Relaxed point defects in Si3N4 (P63/m)

Each is one defect in a periodic cell, named by the atoms that it adds and removes. Nearby atoms may have rearranged, and its site needn't be the most stable one. Unless it was free, the lattice is the bulk crystal's, which may come from another functional.

One interstitial Zn atom (N48Si36Zn, charge +2), relaxed in r2SCAN:
85
Lattice="3.8028 -6.5867 5.8113 -7.6057 0 5.8113 -3.8028 -6.5867 -5.8113" pbc="T T T"
N -2.763 -8.788 -2.174
N -6.206 -6.387 -2.175
N -2.403 -4.601 -2.173
N -0.998 -11.019 -0.713
Si -3.583 -9.263 -0.72
N -5.174 -8.573 -0.725
N -9.018 -6.797 -0.711
N -1.389 -6.8 -0.722
Si -6.206 -5.44 -0.721
Si -1.582 -5.077 -0.721
N -4.812 -4.41 -0.724
N -1.356 -1.965 -0.712
Si -0.192 -10.511 0.742
N -7.602 -8.794 0.744
N -2.766 -8.765 0.728
N 0.018 -8.792 0.743
Si -5.998 -8.118 0.728
Si -8.984 -7.751 0.742
Si -1.37 -7.743 0.73
N -6.183 -6.398 0.726
N -2.422 -4.617 0.727
Si -4.006 -3.921 0.729
N -3.794 -2.195 0.744
Si -2.2 -1.519 0.741
Si -2.383 -12.027 2.19
Si -5.338 -11.581 2.189
N -3.757 -10.977 2.186
N -0.992 -11.013 2.188
Si -3.564 -9.252 2.18
N -5.17 -8.593 2.178
N -9.018 -6.808 2.19
N -1.374 -6.787 2.18
Si -6.205 -5.461 2.178
Si 1.303 -5.441 2.187
Si -9.199 -5.095 2.192
Si -1.602 -5.067 2.179
N -7.602 -4.431 2.186
N -4.83 -4.403 2.179
N -0.01 -4.374 2.186
Si -7.339 -2.76 2.188
Si 0.21 -2.658 2.191
N -1.366 -1.962 2.188
N -6.207 -11.209 3.646
Si -0.193 -10.509 3.64
N -7.602 -8.8 3.622
N -2.764 -8.76 3.635
N 0.024 -8.79 3.622
Si -6.002 -8.123 3.624
Si -8.982 -7.751 3.641
Si -1.363 -7.744 3.624
N -6.18 -6.401 3.633
N 1.418 -6.379 3.644
N -2.425 -4.619 3.635
Si -4.008 -3.915 3.625
N -6.583 -2.187 3.643
N -3.799 -2.191 3.623
Si -2.2 -1.52 3.639
Si -7.79 -10.502 3.67
Si 1.593 -8.104 3.669
Si -5.176 -1.174 3.671
Si -5.366 -11.656 5.11
N -3.782 -10.983 5.095
Si -3.581 -9.273 5.073
N -5.166 -8.568 5.083
N -1.396 -6.797 5.083
Si -6.216 -5.437 5.071
Si 1.383 -5.426 5.108
Si -1.575 -5.071 5.074
N -7.595 -4.405 5.093
N -4.811 -4.418 5.083
N 0.007 -4.392 5.093
Si -7.388 -2.695 5.107
N -2.786 -8.753 6.542
Si -6.019 -8.114 6.511
Si -1.362 -7.76 6.512
N -6.166 -6.384 6.54
N 1.395 -6.387 6.55
N -2.42 -4.638 6.542
Si -3.993 -3.906 6.511
N -6.202 -11.185 6.553
N -6.565 -2.206 6.551
Zn -3.793 -6.593 7.923
N -5.049 -8.395 7.995
N -1.607 -6.782 7.997
N -4.72 -4.606 7.996

One interstitial Zn atom (N48Si36Zn, charge -2), loosely relaxed in r2SCAN:
85
Lattice="3.8028 -6.5867 5.8113 -7.6057 0 5.8113 -3.8028 -6.5867 -5.8113" pbc="T T T"
N -2.804 -8.74 -2.179
N -6.172 -6.379 -2.182
N -2.428 -4.637 -2.162
N -1.362 -1.986 -0.767
N -1.072 -10.996 -0.7
Si -3.592 -9.257 -0.733
N -5.174 -8.546 -0.73
N -8.969 -6.756 -0.734
N -1.407 -6.813 -0.739
Si -6.196 -5.431 -0.719
Si -1.588 -5.093 -0.728
N -4.79 -4.437 -0.729
Si -0.216 -10.518 0.702
N -7.611 -8.759 0.68
N -0.065 -8.8 0.686
N -2.815 -8.742 0.723
Si -6.018 -8.084 0.72
Si -8.988 -7.702 0.73
Si -1.409 -7.747 0.711
N -6.199 -6.365 0.733
N -2.432 -4.632 0.723
Si -4.014 -3.921 0.726
N -3.782 -2.204 0.719
Si -2.191 -1.532 0.701
N -3.748 -10.97 2.136
Si 1.322 -5.418 2.139
Si -2.395 -12.026 2.165
Si -5.351 -11.615 2.213
N -0.99 -11.02 2.178
Si -3.606 -9.249 2.174
N -5.177 -8.541 2.154
N -8.981 -6.765 2.188
N -1.434 -6.799 2.175
Si -6.27 -5.384 2.189
Si -1.619 -5.076 2.185
Si -9.153 -4.988 2.181
N -4.802 -4.437 2.172
N -0.049 -4.382 2.181
N -7.588 -4.279 2.201
Si 0.226 -2.674 2.18
N -1.364 -1.965 2.163
Si -7.76 -10.839 3.584
Si -0.197 -10.516 3.631
N -7.623 -8.898 3.603
N -2.813 -8.745 3.626
Si -6.058 -8.189 3.623
Si 1.546 -8.149 3.592
Si -8.941 -7.794 3.616
Si -1.408 -7.738 3.639
N -6.23 -6.412 3.617
N 1.314 -6.396 3.603
N -2.439 -4.626 3.642
Si -4.028 -3.918 3.624
N -3.755 -2.209 3.623
Si -2.184 -1.516 3.62
N -5.962 -10.887 3.665
N -0.055 -8.795 3.668
N -6.418 -2.319 3.728
Si -5.125 -1.172 3.665
Si -5.327 -11.605 5.091
N -3.737 -10.965 5.118
Si -3.587 -9.247 5.102
N -5.174 -8.532 5.101
N -1.407 -6.778 5.091
Si -6.224 -5.474 5.074
Si 1.36 -5.437 5.074
Si -1.612 -5.059 5.103
N -4.807 -4.461 5.07
N -7.601 -4.418 5.124
N -0.02 -4.387 5.085
Si -7.359 -2.705 5.094
N -6.234 -11.232 6.515
N -2.728 -8.772 6.502
Si -6.081 -8.159 6.525
Si -1.359 -7.741 6.541
N -6.243 -6.422 6.538
N 1.407 -6.399 6.524
Si -4.05 -3.885 6.521
N -6.603 -2.129 6.546
N -2.441 -4.604 6.571
N -4.992 -4.269 7.886
N -5.446 -8.876 7.952
Si -3.648 -8.926 8.029
N -1.313 -6.782 8.012
Zn -3.8 -6.587 8.703

One interstitial Zn atom (N48Si36Zn, charge -4), loosely relaxed in r2SCAN:
85
Lattice="3.8028 -6.5867 5.8113 -7.6057 0 5.8113 -3.8028 -6.5867 -5.8113" pbc="T T T"
N -2.807 -8.749 -2.167
N -6.17 -6.376 -2.17
N -2.442 -4.657 -2.179
N -1.08 -10.961 -0.738
Si -3.62 -9.241 -0.716
N -5.187 -8.522 -0.743
N -1.457 -6.804 -0.723
N -8.962 -6.743 -0.697
Si -6.211 -5.426 -0.738
Si -1.604 -5.081 -0.722
N -4.801 -4.413 -0.743
N -1.368 -2.087 -0.682
Si -0.255 -10.519 0.733
N -2.805 -8.765 0.736
N -0.02 -8.804 0.692
N -7.595 -8.727 0.708
Si -6.002 -8.097 0.714
Si -1.395 -7.752 0.73
Si -8.989 -7.72 0.704
N -6.148 -6.373 0.716
N -2.419 -4.656 0.736
Si -3.985 -3.936 0.709
N -3.756 -2.244 0.667
Si -2.178 -1.541 0.716
N -7.609 -4.477 2.139
Si -2.535 -12.032 2.181
N -3.906 -11.006 2.201
N -1.066 -10.991 2.186
Si -3.609 -9.325 2.196
N -5.163 -8.521 2.171
N -9.053 -6.804 2.183
N -1.436 -6.802 2.162
Si -6.191 -5.447 2.17
Si -9.221 -5.081 2.177
Si -1.528 -5.069 2.186
N -4.798 -4.428 2.159
N 0.064 -4.433 2.159
Si -7.378 -2.772 2.151
Si 0.238 -2.735 2.171
N -1.369 -1.991 2.193
Si -0.194 -10.44 3.609
N -2.736 -8.772 3.618
N 0.103 -8.758 3.603
Si -5.991 -8.097 3.626
Si 1.907 -7.871 3.62
Si -9.02 -7.731 3.634
Si -1.268 -7.731 3.623
N -6.158 -6.374 3.621
N -2.435 -4.599 3.611
Si -4.041 -3.855 3.634
N -6.491 -2.499 3.618
N -3.868 -2.158 3.645
Si -2.274 -1.522 3.619
Si -5.446 -1.016 3.555
N -6.214 -11.014 3.717
Si -7.833 -10.405 3.653
N -7.602 -8.7 3.664
N 0.976 -6.353 3.74
Si -5.396 -11.614 5.097
N -3.783 -10.96 5.112
Si -3.548 -9.245 5.071
N -5.139 -8.542 5.063
N -1.474 -6.793 5.087
Si -6.222 -5.457 5.1
Si 1.302 -5.411 5.103
Si -1.625 -5.049 5.087
N -7.617 -4.45 5.095
N -4.828 -4.419 5.1
N -0.047 -4.346 5.137
Si -7.384 -2.74 5.078
N -2.723 -8.803 6.541
Si -6.013 -8.15 6.518
Si -1.302 -7.766 6.512
N -6.249 -6.434 6.499
N 1.474 -6.384 6.529
N -2.434 -4.503 6.486
Si -4.024 -3.851 6.538
N -6.58 -2.171 6.516
N -6.27 -11.222 6.552
N -5.195 -8.75 7.898
N -0.976 -6.824 7.875
Si -1.907 -5.307 7.996
N -4.918 -4.092 7.997
Si -5.962 -5.575 8.059
Zn -3.803 -6.59 8.711

One interstitial Zn atom (N48Si36Zn, charge -3, atomic moments summing to 0.4 μB), loosely relaxed in r2SCAN:
85
Lattice="3.8028 -6.5867 5.8113 -7.6057 0 5.8113 -3.8028 -6.5867 -5.8113" pbc="T T T"
N -2.806 -8.753 -2.176
N -6.167 -6.376 -2.166
N -2.443 -4.65 -2.177
N -1.079 -10.967 -0.733
Si -3.619 -9.244 -0.718
N -5.188 -8.529 -0.738
N -8.971 -6.754 -0.721
N -1.446 -6.798 -0.726
Si -6.204 -5.423 -0.732
Si -1.6 -5.074 -0.729
N -4.801 -4.405 -0.739
N -1.351 -2.027 -0.706
Si -0.252 -10.518 0.732
N -7.602 -8.756 0.724
N -2.804 -8.772 0.732
N -0.022 -8.801 0.682
Si -6.006 -8.104 0.722
Si -1.401 -7.755 0.724
Si -8.985 -7.722 0.707
N -6.159 -6.379 0.718
N -2.418 -4.648 0.73
Si -3.987 -3.934 0.71
N -3.754 -2.243 0.663
Si -2.183 -1.525 0.701
N 0.029 -4.405 2.148
Si -7.384 -2.755 2.136
Si -2.516 -12.028 2.184
N -3.906 -11.02 2.21
N -1.064 -10.982 2.19
Si -3.611 -9.329 2.19
N -5.163 -8.527 2.17
N -9.043 -6.794 2.175
N -1.439 -6.801 2.158
Si -6.192 -5.453 2.177
Si 1.46 -5.516 2.235
Si -9.212 -5.063 2.18
Si -1.559 -5.077 2.181
N -7.594 -4.462 2.163
N -4.8 -4.425 2.168
Si 0.218 -2.7 2.167
N -1.376 -1.978 2.182
Si -0.192 -10.435 3.614
N -2.739 -8.782 3.614
N -7.617 -8.716 3.641
N 0.103 -8.744 3.594
Si -6 -8.115 3.624
Si 1.856 -7.882 3.58
Si -9.019 -7.724 3.627
Si -1.287 -7.735 3.62
N -6.169 -6.384 3.629
N -2.427 -4.613 3.622
Si -4.02 -3.891 3.637
N -6.528 -2.336 3.596
Si -2.243 -1.514 3.623
Si -5.263 -1.075 3.569
N -6.184 -10.958 3.728
Si -7.827 -10.423 3.668
N 0.965 -6.333 3.723
N -3.832 -2.185 3.655
Si -5.392 -11.607 5.1
N -3.781 -10.964 5.122
Si -3.551 -9.246 5.072
N -5.136 -8.528 5.065
N -1.466 -6.802 5.087
Si -6.227 -5.456 5.097
Si 1.305 -5.404 5.107
Si -1.62 -5.066 5.103
N -7.609 -4.421 5.08
N -4.835 -4.415 5.093
N -0.049 -4.347 5.141
Si -7.382 -2.704 5.069
N -2.723 -8.798 6.537
Si -6.016 -8.157 6.515
Si -1.305 -7.773 6.509
N -6.241 -6.424 6.525
N 1.467 -6.376 6.528
N -2.452 -4.563 6.51
Si -4.026 -3.887 6.546
N -6.573 -2.176 6.522
N -6.273 -11.237 6.55
N -5.225 -8.806 7.887
N -0.965 -6.844 7.893
Si -1.857 -5.295 8.035
N -4.881 -4.255 8.019
Zn -3.804 -6.589 8.71

One interstitial Zn atom (N48Si36Zn, charge -1, atomic moments summing to 0.3 μB), loosely relaxed in r2SCAN:
85
Lattice="3.8028 -6.5867 5.8113 -7.6057 0 5.8113 -3.8028 -6.5867 -5.8113" pbc="T T T"
N -2.796 -8.753 -2.18
N -6.177 -6.381 -2.183
N -2.433 -4.635 -2.18
N -1.048 -10.971 -0.726
Si -3.596 -9.259 -0.729
N -5.178 -8.551 -0.732
N -8.969 -6.778 -0.722
N -1.423 -6.796 -0.73
Si -6.218 -5.436 -0.729
Si -1.595 -5.075 -0.728
N -4.813 -4.425 -0.729
N -1.385 -2.011 -0.732
Si -0.217 -10.503 0.721
N -7.602 -8.773 0.716
N -2.793 -8.753 0.722
N -0.013 -8.786 0.716
Si -6.011 -8.102 0.72
Si -8.985 -7.734 0.721
Si -1.387 -7.741 0.722
N -6.183 -6.381 0.723
N -2.428 -4.627 0.725
Si -4.009 -3.918 0.722
N -3.797 -2.203 0.715
Si -2.204 -1.528 0.719
Si -2.418 -12.026 2.171
Si -5.379 -11.639 2.17
N -3.784 -10.971 2.163
N -1.013 -11.005 2.177
Si -3.593 -9.256 2.175
N -5.172 -8.543 2.172
N -9.021 -6.793 2.179
N -1.429 -6.796 2.176
Si -6.22 -5.434 2.175
Si 1.388 -5.444 2.166
Si -9.198 -5.062 2.172
Si -1.59 -5.069 2.178
N -7.603 -4.401 2.164
N -4.809 -4.424 2.173
N -0.001 -4.396 2.168
Si -7.397 -2.675 2.169
Si 0.218 -2.682 2.173
N -1.373 -1.977 2.175
N -6.143 -11.054 3.626
Si -7.814 -10.503 3.635
Si -0.21 -10.508 3.629
N -7.608 -8.777 3.64
N -2.789 -8.759 3.627
N -0.019 -8.793 3.641
Si -6.013 -8.115 3.632
Si 1.576 -8.125 3.634
Si -8.991 -7.744 3.629
Si -1.384 -7.738 3.633
N -6.191 -6.384 3.625
N 1.265 -6.395 3.631
N -2.43 -4.614 3.629
Si -4.021 -3.909 3.631
N -6.509 -2.311 3.628
N -3.803 -2.195 3.636
Si -2.213 -1.522 3.625
Si -5.191 -1.147 3.638
Si -5.385 -11.641 5.076
N -3.79 -10.978 5.087
Si -3.586 -9.261 5.083
N -5.17 -8.55 5.089
N -1.424 -6.79 5.088
Si -6.227 -5.443 5.083
Si 1.37 -5.436 5.076
Si -1.598 -5.063 5.085
N -7.61 -4.404 5.087
N -4.817 -4.426 5.088
N -0.006 -4.388 5.089
Si -7.387 -2.69 5.075
N -6.238 -11.214 6.526
N -2.754 -8.794 6.529
Si -6.023 -8.123 6.54
Si -1.369 -7.741 6.539
N -6.243 -6.399 6.526
N 1.424 -6.387 6.528
N -2.418 -4.58 6.536
Si -4.022 -3.901 6.54
N -6.591 -2.165 6.527
N -5.265 -8.71 7.989
N -1.264 -6.782 7.985
N -4.9 -4.279 7.987
Zn -3.803 -6.589 8.708

One interstitial Zn atom (N96Si72Zn), relaxed in r2SCAN:
169
Lattice="0 13.1734 0 11.4085 6.5867 0 -3.8028 6.5867 -11.6226" pbc="T T T"
N -2.426 8.556 -10.902
N 1.022 10.996 -10.89
N 3.807 10.982 -10.899
Si -2.21 11.653 -10.892
Si 5.4 11.656 -10.903
Si 2.421 12.019 -10.892
N -2.396 13.377 -10.89
N 5.212 13.381 -10.902
N 1.374 15.147 -10.89
Si -0.211 15.847 -10.892
Si 7.394 15.842 -10.902
N -2.786 17.583 -10.902
N -0.005 17.566 -10.898
N 4.821 17.584 -10.893
N 7.607 17.559 -10.899
Si 1.588 18.242 -10.895
Si -1.386 18.608 -10.902
Si 6.225 18.601 -10.895
N 1.409 19.966 -10.893
N 5.178 21.73 -10.893
Si 3.595 22.437 -10.895
N -1.414 6.381 -9.448
Si -1.592 8.106 -9.446
N -0.001 8.782 -9.442
N 2.785 8.764 -9.444
Si 0.21 10.499 -9.44
N -1.375 11.202 -9.439
N 6.233 11.207 -9.448
N 2.394 12.968 -9.439
Si -2.421 14.328 -9.44
Si 5.185 14.329 -9.446
Si 2.211 14.692 -9.44
N -1.019 15.349 -9.439
N 6.59 15.345 -9.448
N 3.803 15.368 -9.442
Si 4.011 17.085 -9.443
N 2.426 17.789 -9.444
N 6.197 19.553 -9.444
Si 1.382 20.917 -9.443
Si 6.015 21.278 -9.442
N 7.606 21.956 -9.441
Si 7.816 23.672 -9.446
Si -1.382 5.431 -7.994
N -2.428 8.557 -7.995
Si 3.594 9.262 -7.991
N 1.016 11.001 -7.985
N 3.803 10.979 -7.992
Si -2.211 11.654 -7.988
Si 5.395 11.654 -7.994
Si 2.421 12.018 -7.987
N -2.389 13.379 -7.985
N 5.212 13.379 -7.995
N 1.373 15.139 -7.985
Si -0.21 15.847 -7.988
Si 7.396 15.847 -7.994
N -0.001 17.564 -7.992
N 4.821 17.583 -7.99
N 7.606 17.564 -7.992
Si 1.59 18.242 -7.991
Si 6.224 18.603 -7.991
N 1.409 19.967 -7.99
N 5.179 21.73 -7.99
N 8.625 24.17 -7.995
N -1.406 6.383 -6.544
Si 1.381 7.745 -6.539
Si -1.592 8.106 -6.541
N -0.001 8.788 -6.535
N 2.784 8.763 -6.541
Si 0.211 10.505 -6.531
Si 7.816 10.499 -6.542
N -1.376 11.205 -6.532
N 6.231 11.199 -6.544
N 2.393 12.966 -6.532
Si 5.185 14.328 -6.542
Si 2.206 14.69 -6.531
N -1.017 15.35 -6.532
N 3.799 15.365 -6.535
N 6.584 15.351 -6.544
Si 4.01 17.083 -6.539
N 2.427 17.789 -6.541
N 6.197 19.554 -6.541
Si 8.992 20.912 -6.531
Si 6.017 21.278 -6.539
N 7.611 21.954 -6.535
N 0.005 4.402 -5.089
Si 1.598 5.073 -5.088
Si -1.384 5.435 -5.089
N 1.415 6.794 -5.09
N 5.176 8.551 -5.09
Si 3.595 9.253 -5.088
N 1.021 11.004 -5.071
N 3.81 10.968 -5.09
N 8.62 11.007 -5.092
Si 5.399 11.654 -5.089
Si 2.442 12.016 -5.082
N 5.223 13.378 -5.092
N 1.368 15.142 -5.071
N 8.974 15.134 -5.092
Si 7.393 15.844 -5.089
Si -0.219 15.867 -5.082
N 4.817 17.589 -5.09
N 7.593 17.563 -5.089
Si 9.185 18.224 -5.082
Si 6.216 18.607 -5.088
N 9.02 19.96 -5.071
N -1.084 2.273 -3.632
N 2.433 4.628 -3.635
N 6.184 6.38 -3.635
Si 1.39 7.732 -3.633
Si 6.002 8.104 -3.633
N 0 8.757 -3.639
N 2.791 8.752 -3.635
N 7.584 8.795 -3.639
Si 0.214 10.461 -3.631
Si 7.816 10.508 -3.636
N 6.234 11.212 -3.635
N 2.511 12.976 -3.632
N 9.989 12.966 -3.635
Si 5.191 14.323 -3.636
Si 2.241 14.714 -3.631
Si 9.809 14.689 -3.636
N 6.593 15.342 -3.635
N 3.824 15.381 -3.639
Si 4.017 17.097 -3.633
N 9.982 17.684 -3.632
Si 8.953 20.931 -3.631
Zn -0.001 13.174 -2.822
Si -0.213 2.709 -2.18
N -0.001 4.414 -2.173
Si 1.599 5.069 -2.176
Si 6.219 5.437 -2.176
N 1.419 6.793 -2.177
N 8.885 6.786 -2.18
N 5.173 8.549 -2.177
Si 3.59 9.254 -2.176
N 1.09 10.887 -2.179
N 3.823 10.967 -2.173
N 8.616 11.007 -2.177
Si 5.405 11.657 -2.179
Si 2.452 12.003 -2.18
Si 10.018 12.026 -2.179
N 5.224 13.381 -2.177
N 8.977 15.132 -2.177
N 1.434 15.26 -2.179
Si 7.393 15.837 -2.179
N 4.817 17.592 -2.177
N 7.586 17.552 -2.173
Si 9.169 18.221 -2.18
Si 4.017 3.917 -0.722
N 2.435 4.626 -0.719
N 6.185 6.382 -0.719
Si 1.384 7.736 -0.722
Si 8.963 7.745 -0.729
Si 6.007 8.106 -0.722
N -0.005 8.768 -0.72
N 2.789 8.752 -0.719
N 7.596 8.793 -0.721
N 10.384 8.759 -0.739
Si 0.22 10.476 -0.729
Si 7.813 10.507 -0.724
N 6.232 11.21 -0.722
N 2.393 12.974 -0.739
N 9.992 12.965 -0.722
Si 5.194 14.327 -0.724
Si 2.226 14.712 -0.729
Si 9.811 14.686 -0.724
N 6.593 15.345 -0.722
N 3.818 15.372 -0.72
N 10.04 17.787 -0.739

One interstitial Zn atom (N96Si72Zn, charge +1, atomic moments summing to 0.7 μB), relaxed in r2SCAN:
169
Lattice="0 13.1734 0 11.4085 6.5867 0 -3.8028 6.5867 -11.6226" pbc="T T T"
N -2.427 8.554 -10.898
N 1.019 10.997 -10.899
N 3.805 10.978 -10.899
Si -2.213 11.655 -10.898
Si 5.394 11.656 -10.892
Si 2.422 12.016 -10.898
N -2.393 13.38 -10.899
N 5.215 13.381 -10.898
N 1.376 15.143 -10.899
Si -0.209 15.849 -10.898
Si 7.398 15.847 -10.892
N -2.787 17.585 -10.898
N -0.001 17.566 -10.899
N 4.822 17.581 -10.897
N 7.605 17.563 -10.899
Si 1.592 18.243 -10.897
Si -1.383 18.603 -10.892
Si 6.223 18.604 -10.897
N 1.407 19.967 -10.897
N 5.18 21.732 -10.897
Si 3.595 22.434 -10.896
N -1.411 6.38 -9.443
Si -1.59 8.105 -9.443
N 0.001 8.783 -9.444
N 2.785 8.764 -9.445
Si 0.209 10.499 -9.447
N -1.376 11.204 -9.445
N 6.231 11.205 -9.443
N 2.394 12.966 -9.445
Si -2.419 14.33 -9.447
Si 5.185 14.33 -9.443
Si 2.212 14.691 -9.447
N 6.589 15.348 -9.443
N -1.017 15.35 -9.445
N 3.802 15.369 -9.444
Si 4.012 17.086 -9.444
N 2.427 17.79 -9.445
N 6.197 19.553 -9.445
Si 1.383 20.916 -9.444
Si 6.015 21.278 -9.444
N 7.607 21.955 -9.444
Si 7.815 23.671 -9.443
Si -1.383 5.431 -7.991
N -2.425 8.56 -7.991
Si 3.594 9.262 -7.994
N 1.015 11.001 -7.991
N 3.803 10.98 -7.989
Si -2.212 11.655 -7.996
Si 5.395 11.656 -7.991
Si 2.421 12.017 -7.996
N -2.388 13.38 -7.991
N 5.209 13.38 -7.991
N 1.374 15.139 -7.991
Si -0.208 15.848 -7.996
Si 7.397 15.847 -7.991
N -0.001 17.563 -7.989
N 4.821 17.583 -7.991
N 7.608 17.564 -7.989
Si 1.591 18.242 -7.994
Si 6.224 18.603 -7.994
N 1.409 19.966 -7.991
N 5.179 21.73 -7.991
N 8.626 24.167 -7.991
N -1.412 6.383 -6.538
Si 1.385 7.742 -6.541
Si -1.591 8.107 -6.541
N 0.002 8.784 -6.533
N 2.783 8.767 -6.54
Si 0.21 10.496 -6.545
Si 7.816 10.498 -6.541
N -1.373 11.208 -6.535
N 6.234 11.205 -6.538
N 2.389 12.967 -6.535
Si 5.184 14.329 -6.541
Si 2.214 14.694 -6.545
N -1.015 15.346 -6.535
N 6.587 15.346 -6.538
N 3.8 15.369 -6.533
Si 4.011 17.087 -6.541
N 2.425 17.786 -6.541
N 6.202 19.554 -6.541
Si 8.986 20.917 -6.545
Si 6.013 21.277 -6.541
N 7.607 21.953 -6.533
N 0.001 4.405 -5.083
Si 1.599 5.071 -5.089
Si -1.388 5.438 -5.087
N 1.419 6.791 -5.089
N 5.172 8.549 -5.089
Si 3.593 9.253 -5.089
N 1.023 10.999 -5.077
N 3.815 10.971 -5.083
N 8.628 10.992 -5.086
Si 5.404 11.657 -5.087
Si 2.452 12.006 -5.1
N 5.206 13.379 -5.086
N 1.372 15.146 -5.077
N 8.984 15.149 -5.086
Si 7.394 15.839 -5.087
Si -0.215 15.881 -5.1
N 4.818 17.593 -5.089
N 7.594 17.558 -5.083
Si 9.172 18.22 -5.1
Si 6.218 18.609 -5.089
N 9.015 19.961 -5.077
Zn 0 13.174 -3.716
N -1.034 2.184 -3.634
N 2.426 4.61 -3.634
N 6.203 6.383 -3.634
Si 1.393 7.727 -3.634
Si 5.996 8.104 -3.634
N -0.001 8.752 -3.634
N 2.78 8.767 -3.634
N 7.581 8.799 -3.634
Si 0.226 10.439 -3.631
Si 7.812 10.514 -3.633
N 6.234 11.215 -3.632
N 2.408 12.977 -3.634
N 9.987 12.964 -3.632
Si 5.2 14.324 -3.633
Si 2.255 14.736 -3.631
Si 9.806 14.682 -3.632
N 6.596 15.34 -3.632
N 3.83 15.383 -3.634
Si 4.021 17.102 -3.634
N 10.035 17.772 -3.634
Si 8.928 20.932 -3.631
Si -0.214 2.702 -2.167
N 0 4.402 -2.183
Si 1.597 5.07 -2.178
Si 6.219 5.435 -2.178
N 1.419 6.79 -2.179
N 5.172 8.55 -2.179
Si 3.593 9.255 -2.178
N 1.023 10.998 -2.189
N 3.813 10.972 -2.184
N 8.627 10.993 -2.179
Si 5.403 11.657 -2.178
Si 2.448 12.008 -2.167
Si 10.021 12.023 -2.178
N 5.207 13.38 -2.179
N 1.372 15.147 -2.189
N 8.984 15.148 -2.179
Si 7.395 15.84 -2.178
N 4.819 17.593 -2.179
N 7.597 17.559 -2.183
Si 9.176 18.223 -2.167
N 9.014 19.962 -2.189
Si 4.012 3.914 -0.727
N 2.425 4.612 -0.728
N 6.202 6.381 -0.728
Si 1.384 7.742 -0.727
Si 8.986 7.743 -0.723
Si 6.014 8.104 -0.727
N 0.002 8.784 -0.733
N 2.783 8.767 -0.728
N 7.607 8.78 -0.734
N 10.394 8.759 -0.73
Si 0.21 10.497 -0.723
Si 7.816 10.498 -0.725
N 6.233 11.204 -0.727
N 2.388 12.966 -0.73
N 9.998 12.969 -0.727
Si 5.184 14.329 -0.725
Si 2.213 14.693 -0.723
Si 9.818 14.693 -0.725
N 6.587 15.347 -0.727
N 3.801 15.37 -0.734
N 10.035 17.795 -0.73
